Relaxed crystal structures

YMgAg (P-62m), relaxed in PBE:
{"group": "P-62m", "cell": {"a": 7.714, "c": 4.147}, "sites": [["Y", "3f", 0.4127, 0, 0], ["Mg", "3g", 0.7536, 0, 0.5], ["Ag", "1a", 0, 0, 0], ["Ag", "2d", "1/3", "2/3", 0.5]]}

ScMgAl (P-62m), relaxed in PBE:
{"group": "P-62m", "cell": {"a": 7.097, "c": 4.379}, "sites": [["Sc", "3f", 0.4367, 0, 0], ["Mg", "3g", 0.7565, 0, 0.5], ["Al", "1a", 0, 0, 0], ["Al", "2d", "1/3", "2/3", 0.5]]}

Mg2Ga (P-62m), relaxed in PBE:
{"group": "P-62m", "cell": {"a": 7.885, "c": 3.39}, "sites": [["Mg", "3f", 0.3783, 0, 0], ["Mg", "3g", 0.7173, 0, 0.5], ["Ga", "1a", 0, 0, 0], ["Ga", "2d", "1/3", "2/3", 0.5]]}

LiMgGe (P-62m), relaxed in PBE:
{"group": "P-62m", "cell": {"a": 7.621, "c": 3.314}, "sites": [["Li", "3f", 0.3779, 0, 0], ["Mg", "3g", 0.713, 0, 0.5], ["Ge", "1a", 0, 0, 0], ["Ge", "2d", "1/3", "2/3", 0.5]]}

LiMgGe (P-62m), relaxed in PBE:
{"group": "P-62m", "cell": {"a": 7.559, "c": 3.226}, "sites": [["Mg", "3f", 0.3725, 0, 0], ["Li", "3g", 0.7202, 0, 0.5], ["Ge", "1a", 0, 0, 0], ["Ge", "2d", "1/3", "2/3", 0.5]]}

Li3Mg3Ge2Si (P-62m), relaxed in PBE:
{"group": "P-62m", "cell": {"a": 7.512, "c": 3.231}, "sites": [["Mg", "3f", 0.3718, 0, 0], ["Li", "3g", 0.7221, 0, 0.5], ["Si", "1a", 0, 0, 0], ["Ge", "2d", "1/3", "2/3", 0.5]]}

Li3Mg3GaGe2 (P-62m), relaxed in PBE:
{"group": "P-62m", "cell": {"a": 7.667, "c": 3.164}, "sites": [["Mg", "3f", 0.3698, 0, 0], ["Li", "3g", 0.7125, 0, 0.5], ["Ga", "1a", 0, 0, 0], ["Ge", "2d", "1/3", "2/3", 0.5]]}

Y3Mg4Al2 (P-62m), relaxed in PBE:
{"group": "P-62m", "cell": {"a": 7.496, "c": 4.555}, "sites": [["Y", "3f", 0.4359, 0, 0], ["Mg", "3g", 0.7505, 0, 0.5], ["Mg", "1a", 0, 0, 0], ["Al", "2d", "1/3", "2/3", 0.5]]}

LiY3Mg3Al2 (P-62m), relaxed in PBE:
{"group": "P-62m", "cell": {"a": 7.513, "c": 4.412}, "sites": [["Y", "3f", 0.4266, 0, 0], ["Mg", "3g", 0.7545, 0, 0.5], ["Li", "1a", 0, 0, 0], ["Al", "2d", "1/3", "2/3", 0.5]]}

LiSc3Mg3Si2 (P-62m), relaxed in PBE:
{"group": "P-62m", "cell": {"a": 7.092, "c": 4.016}, "sites": [["Sc", "3f", 0.43, 0, 0], ["Mg", "3g", 0.749, 0, 0.5], ["Li", "1a", 0, 0, 0], ["Si", "2d", "1/3", "2/3", 0.5]]}

LiSc3Mg3Ga2 (P-62m), relaxed in PBE:
{"group": "P-62m", "cell": {"a": 7.236, "c": 4.054}, "sites": [["Sc", "3f", 0.4308, 0, 0], ["Mg", "3g", 0.751, 0, 0.5], ["Li", "1a", 0, 0, 0], ["Ga", "2d", "1/3", "2/3", 0.5]]}
